Relaxed point defects in RuB (P-6m2)

Each is one defect in a periodic cell, named by the atoms that it adds and removes. Nearby atoms may have rearranged, and its site needn't be the most stable one. Unless it was free, the lattice is the bulk crystal's, which may come from another functional.

Au in place of one Ru atom (AuB32Ru31), relaxed in r2SCAN:
64
Lattice="-1.4285 7.4226 -5.689 -7.1424 -2.4742 -5.689 -7.1424 -2.4742 5.689" pbc="T T T"
B -11.418 1.644 -7.109
B -8.568 1.663 -7.102
B -9.993 4.127 -7.118
B -7.142 4.128 -7.119
Ru -11.421 0.001 -5.688
Ru -8.571 0.016 -5.688
Ru -5.703 0.019 -5.687
Ru -12.838 2.473 -5.688
Ru -9.995 2.481 -5.688
Ru -7.142 2.482 -5.688
Ru -2.864 4.936 -5.688
Ru -5.717 4.951 -5.688
B -12.842 -0.823 -4.266
B -10.005 -0.817 -4.267
B -11.418 1.644 -4.266
B -8.567 1.663 -4.273
B -5.708 1.666 -4.268
B -9.992 4.127 -4.257
B -7.142 4.128 -4.257
B -4.293 4.117 -4.268
B -7.138 -0.695 -4.216
B -14.173 1.589 -4.215
B -2.963 6.537 -4.216
Ru -7.139 -2.472 -2.875
Ru -12.843 -2.464 -2.846
Ru -10.006 -2.469 -2.841
Ru -14.28 -0.009 -2.842
Ru -11.421 0.001 -2.841
Ru -8.575 0.01 -2.841
Ru -5.701 0.011 -2.84
Ru -2.864 0.005 -2.845
Ru -12.842 2.481 -2.842
Ru -9.998 2.464 -2.846
Ru -7.137 2.465 -2.845
Ru -4.279 2.475 -2.846
Ru -1.432 2.484 -2.845
Ru -2.855 4.938 -2.841
Ru -5.7 4.955 -2.845
B -14.28 -3.169 -1.47
B -10.105 4.062 -1.47
B -7.031 4.064 -1.47
B -11.415 -3.291 -1.416
B -12.851 -0.808 -1.419
B -9.995 -0.823 -1.413
B -7.138 -0.826 -1.429
B -4.291 -0.828 -1.413
B -11.435 1.643 -1.418
B -8.567 1.64 -1.416
B -5.7 1.651 -1.42
B -2.862 1.657 -1.419
Au -14.28 -4.947 0.001
Ru -9.99 -2.474 0.001
Ru -7.139 -2.472 0.002
Ru -11.422 0.001 0.002
Ru -8.562 -0.002 0.001
Ru -5.714 -0.001 0.001
Ru -2.867 -0.001 0.001
Ru -7.128 2.464 0.001
B -11.415 -3.291 1.419
B -9.995 -0.823 1.415
B -7.138 -0.826 1.432
B -4.292 -0.828 1.415
B -8.567 1.64 1.419
Ru -7.139 -2.472 2.878
